Relaxed surfaces of SrLa3Ru2Cr2O12 (Pmc21)

Miller indices refer to the conventional cell with roughly a = 15.7 Å, b = 5.5 Å, c = 5.5 Å. A slab's termination, or an adsorbate's site, needn't be the most stable one. Unless it was free, the lattice is the bulk crystal's, which may come from another functional.

A (100) slab (4 Cr, 6 La, 24 O, 4 Ru and 2 Sr atoms, net moment 4 μB), relaxed in r2SCAN with the first 14 atoms held:
40
Lattice="5.5488 0 0 0 5.5374 0 0 0 29.5979" pbc="T T F"
Cr 1.4 2.743 11.967
Cr 4.188 5.51 11.97
O 2.658 4.262 12.249
O 2.928 1.497 12.252
La 1.438 0.105 13.896
O 1.021 2.687 13.889
La 4.149 2.873 13.892
O 4.566 5.456 13.899
O 2.93 1.493 15.539
O 2.659 4.266 15.537
Cr 1.399 2.742 15.818
Cr 4.187 5.511 15.821
O 0.159 1.22 16.105
O 5.429 3.989 16.104
O 2.772 4.077 7.625
O 2.784 1.301 7.791
Ru 1.538 2.691 8.074
Ru 4.042 5.433 8.077
O 0.036 1.286 8.54
O 5.54 4.055 8.454
O 3.738 0.019 10.045
La 4.257 2.639 9.98
O 1.84 2.83 10.036
La 1.329 5.416 9.977
O 0.156 1.224 11.688
O 5.431 3.993 11.683
La 4.196 2.584 17.749
O 1.795 2.844 17.746
O 3.808 0.064 17.756
La 1.393 5.351 17.755
O 0.26 1.135 19.488
O 5.314 3.888 19.503
Ru 4.148 0.02 19.818
Ru 1.421 2.789 19.815
O 3.037 1.692 19.941
O 2.505 4.46 19.957
Sr 1.327 0.211 21.634
Sr 4.232 2.972 21.629
O 4.392 0.012 21.801
O 1.17 2.774 21.821

A (010) slab (8 Cr, 12 La, 48 O, 8 Ru and 4 Sr atoms, net moment 12 μB), relaxed in r2SCAN:
80
Lattice="5.5374 0 0 0 15.6837 0 0 0 26.4709" pbc="T T F"
O 4.43 2.147 8.06
O 4.434 13.535 8.055
O 4.596 5.802 8.19
O 4.595 9.866 8.184
O 2.684 15.678 8.645
Sr 5.449 15.677 8.807
O 2.777 7.837 8.87
Ru 2.867 1.905 9.063
La 0.086 3.954 9.085
La 5.419 7.838 9.099
La 0.069 11.724 9.068
Ru 2.863 13.767 9.065
Cr 2.969 5.944 9.189
Cr 2.967 9.732 9.189
O 2.673 3.994 9.34
O 2.7 11.682 9.321
O 1.125 1.749 10.128
O 1.124 13.924 10.13
O 1.229 6.101 10.298
O 1.232 9.58 10.293
O 3.747 1.882 10.831
O 3.94 6.158 10.769
O 3.94 9.513 10.766
O 3.74 13.815 10.828
O 5.438 11.731 11.439
O 5.454 3.951 11.465
Sr 2.521 0.002 11.844
Ru 5.496 1.934 11.79
La 2.562 7.84 11.843
Ru 5.494 13.752 11.785
La 2.863 3.957 11.867
Cr 0.01 5.888 11.867
Cr 0.009 9.789 11.862
La 2.862 11.728 11.856
O 5.489 0.006 12.113
O 0.073 7.838 12.191
O 1.571 2.312 13.016
O 1.568 13.363 13.013
O 1.546 5.634 13.07
O 1.545 10.051 13.063
O 4.314 5.633 13.408
O 4.314 10.05 13.401
O 4.337 2.32 13.458
O 4.34 13.372 13.455
O 2.842 7.845 14.28
O 2.721 15.678 14.358
La 0.094 3.956 14.615
Cr 2.778 5.895 14.609
La 5.331 7.844 14.628
Cr 2.778 9.795 14.604
La 0.094 11.727 14.604
Sr 5.29 15.682 14.626
Ru 2.725 1.932 14.686
Ru 2.727 13.75 14.681
O 2.669 3.953 15.032
O 2.686 11.732 15.006
O 0.971 1.869 15.643
O 0.978 13.802 15.64
O 1.171 6.171 15.705
O 1.171 9.526 15.702
O 4 6.103 16.177
O 3.998 9.583 16.173
O 3.892 1.76 16.341
O 3.894 13.935 16.343
O 5.441 11.69 17.131
O 5.469 4.002 17.15
Cr 0.198 5.951 17.282
Cr 0.201 9.739 17.282
Ru 0.095 1.917 17.406
La 2.838 3.96 17.403
La 2.65 7.845 17.372
La 2.854 11.729 17.386
Ru 0.099 13.778 17.408
O 0.009 7.847 17.601
Sr 2.681 0.006 17.664
O 5.453 0.005 17.826
O 1.826 5.818 18.287
O 1.827 9.882 18.281
O 1.665 2.149 18.416
O 1.662 13.537 18.411

A (001) slab (8 Cr, 12 La, 48 O, 8 Ru and 4 Sr atoms, net moment 16 μB), relaxed in r2SCAN with the first 32 atoms held:
80
Lattice="5.5488 0 0 -0.0385 15.6837 0 0 0 26.442" pbc="T T F"
Sr 4.088 15.679 11.599
La 4.111 7.84 11.705
O 1.779 11.691 11.746
O 1.003 0.042 11.845
Ru 1.394 1.959 11.798
O 1.751 3.972 11.762
Cr 1.362 5.915 11.836
Cr 1.36 9.766 11.836
Ru 1.37 13.714 11.795
O 0.983 7.837 11.891
La 4.17 3.966 11.992
La 4.168 11.71 11.984
O 3.037 1.768 12.921
O 2.988 13.912 12.929
O 2.889 6.199 13.081
O 2.891 9.487 13.085
O 0.206 2.339 13.399
O 0.12 5.632 13.357
O 0.121 10.052 13.358
O 0.18 13.335 13.387
Sr 1.422 0.005 14.368
O 3.731 3.992 14.515
La 1.399 7.844 14.474
O 3.76 11.712 14.531
Ru 4.141 1.97 14.564
Cr 4.15 5.918 14.605
Cr 4.148 9.769 14.604
Ru 4.116 13.724 14.567
O 4.507 15.642 14.614
O 4.528 7.847 14.659
La 1.343 3.974 14.753
La 1.341 11.718 14.761
O 0.216 2.164 7.978
O 0.199 13.51 7.981
O 0.37 5.801 8.141
O 0.37 9.873 8.142
Sr 1.242 15.678 8.753
Ru 4.163 1.985 8.924
Ru 4.138 13.679 8.923
O 4.275 15.673 8.943
O 3.764 4 8.997
La 1.252 7.836 8.98
O 3.786 11.675 8.987
Cr 4.306 5.863 9.149
Cr 4.303 9.816 9.149
La 1.314 3.938 9.177
O 4.396 7.843 9.161
La 1.309 11.735 9.178
O 2.514 1.765 10.088
O 2.493 13.908 10.078
O 2.581 6.154 10.264
O 2.582 9.522 10.258
O 5.327 2.315 10.72
O 5.309 5.677 10.718
O 5.309 10.011 10.716
O 5.325 13.369 10.711
O 2.409 1.861 15.594
O 2.393 13.855 15.585
O 2.564 6.171 15.731
O 2.563 9.518 15.727
O 5.297 2.25 16.214
O 5.387 5.648 16.196
O 5.385 10.037 16.202
O 5.285 13.438 16.237
Sr 4.194 0.015 17.215
La 4.188 7.84 17.241
O 1.718 11.712 17.239
O 1.7 3.978 17.275
Cr 1.599 5.949 17.307
Cr 1.599 9.724 17.307
Ru 1.545 1.911 17.379
O 1.113 7.838 17.43
Ru 1.533 13.794 17.38
O 1.13 0.01 17.499
La 4.097 3.941 17.495
La 4.098 11.741 17.495
O 3.213 5.989 18.303
O 3.21 9.692 18.303
O 3.107 1.931 18.411
O 3.076 13.769 18.413

A (411) slab (16 Cr, 24 La, 96 O, 16 Ru and 8 Sr atoms, net moment 24 μB), relaxed in r2SCAN with the first 64 atoms held:
160
Lattice="7.8391 0 0 -0.0596 22.1954 0 0 0 26.4544" pbc="T T F"
O 4.906 2.204 11.46
O 4.852 13.075 11.504
O 0.933 19.134 11.716
Sr 4.966 21.621 11.724
Ru 2.951 2.08 11.849
Ru 6.852 2.103 11.841
O 4.858 7.305 11.822
La 1.048 10.442 11.814
La 4.923 10.471 11.78
Cr 2.884 13.141 11.836
Cr 6.813 13.137 11.845
O 4.864 18.249 11.778
Ru 2.889 18.74 11.839
Ru 6.83 18.72 11.844
Sr 1.096 21.594 11.765
Cr 2.902 7.641 11.89
Cr 6.813 7.646 11.881
O 0.937 7.978 11.948
La 0.838 15.811 11.917
La 4.715 15.839 11.901
La 0.85 4.787 11.982
La 4.738 4.823 11.957
O 0.931 13.201 12.181
O 0.979 2.141 12.325
O 6.597 3.761 13.043
O 3.085 11.553 13.027
O 6.59 14.741 12.989
O 2.6 17.076 12.964
O 3.321 0.561 13.095
O 2.705 6.056 13.068
O 6.505 9.166 13.079
O 6.509 20.319 13.09
O 3.228 3.342 13.433
O 6.618 11.953 13.426
O 3.244 14.337 13.363
O 7.175 17.484 13.359
O 3.133 19.876 13.414
O 6.57 0.979 13.5
O 7.014 6.46 13.468
O 3.131 8.788 13.471
O 0.935 21.626 14.23
O 0.941 10.302 14.273
O 0.952 15.476 14.548
O 4.861 16.361 14.486
Sr 1.054 18.848 14.493
Sr 5.023 18.82 14.535
O 0.947 4.531 14.591
La 1.012 7.698 14.55
La 4.976 7.669 14.584
Cr 2.902 10.363 14.614
Cr 6.811 10.367 14.605
Ru 2.919 15.946 14.614
Ru 6.817 15.967 14.609
Ru 2.881 21.525 14.611
Ru 6.819 21.502 14.619
La 0.827 2.049 14.727
Cr 2.901 4.872 14.65
Cr 6.83 4.868 14.66
O 4.865 5.204 14.718
La 4.766 13.038 14.687
La 0.803 13.065 14.67
La 4.778 2.013 14.751
O 4.858 10.427 14.951
O 4.847 21.563 15.095
O 3.129 3.311 7.925
O 7.008 0.962 7.996
O 6.734 6.66 8.134
O 6.862 12.165 8.138
O 2.953 14.103 8.144
O 2.937 19.583 8.132
O 2.951 8.58 8.214
O 6.761 17.693 8.177
O 0.973 4.927 8.624
Sr 1.096 2.165 8.874
O 0.915 15.829 8.896
O 4.796 21.755 8.911
Sr 4.986 2.147 8.978
Ru 2.874 4.755 9.035
La 0.926 13.192 9.019
Ru 6.936 5.016 9.127
La 0.906 7.669 9.111
O 0.913 10.184 9.084
La 4.877 13.151 9.075
La 4.782 18.557 9.148
La 0.845 18.684 9.105
O 0.92 21.16 9.055
Ru 2.885 21.3 9.107
Ru 6.776 21.685 9.086
La 4.764 7.508 9.223
Cr 2.885 10.197 9.18
O 4.829 10.618 9.189
Cr 6.815 10.568 9.169
Cr 2.835 15.704 9.159
Cr 6.839 16.073 9.16
O 4.833 15.923 9.27
O 4.883 4.971 9.52
O 2.714 0.921 10.212
O 7.195 3.299 10.213
O 6.65 8.8 10.233
O 2.629 11.953 10.25
O 6.949 14.298 10.213
O 2.699 17.482 10.183
O 6.533 19.899 10.17
O 2.626 6.494 10.288
O 7.107 0.428 10.781
O 2.671 3.776 10.806
O 7.016 5.987 10.83
O 3.046 9.281 10.808
O 7.004 11.508 10.778
O 2.741 14.769 10.772
O 7.019 17.002 10.77
O 3.212 20.364 10.759
O 2.775 17.639 15.636
O 2.72 1.02 15.728
O 6.668 3.227 15.721
O 2.699 6.493 15.706
O 6.958 8.739 15.685
O 2.676 12.031 15.653
O 6.562 14.269 15.651
O 7.215 19.935 15.759
O 7.198 11.564 16.157
O 3.087 14.734 16.236
O 7.122 0.556 16.252
O 3.071 3.685 16.283
O 7.027 6.035 16.271
O 2.754 9.218 16.252
O 7.036 17.116 16.254
O 2.585 20.38 16.276
O 4.837 18.884 17.087
O 4.877 7.582 17.177
O 4.906 12.755 17.164
O 4.891 1.857 17.349
La 4.909 4.962 17.317
Cr 2.865 7.445 17.297
Cr 6.884 7.795 17.299
Sr 4.934 16.054 17.28
Cr 2.902 1.915 17.37
O 0.966 2.321 17.449
Cr 6.828 2.318 17.353
La 1.01 4.854 17.391
La 4.853 10.344 17.408
Ru 2.906 12.983 17.376
Ru 6.881 13.307 17.414
Ru 2.799 18.556 17.36
Ru 6.825 18.877 17.356
La 0.94 10.327 17.486
Sr 1.006 15.899 17.487
La 0.852 21.471 17.502
La 4.719 21.457 17.479
O 0.958 7.68 17.574
O 0.978 13.299 17.646
O 0.933 18.802 17.819
O 6.753 3.922 18.32
O 2.944 5.842 18.31
O 6.769 9.392 18.321
O 2.834 0.3 18.369
O 2.886 11.296 18.413
O 3.015 17.072 18.424
O 6.68 20.541 18.424
O 6.678 14.806 18.456
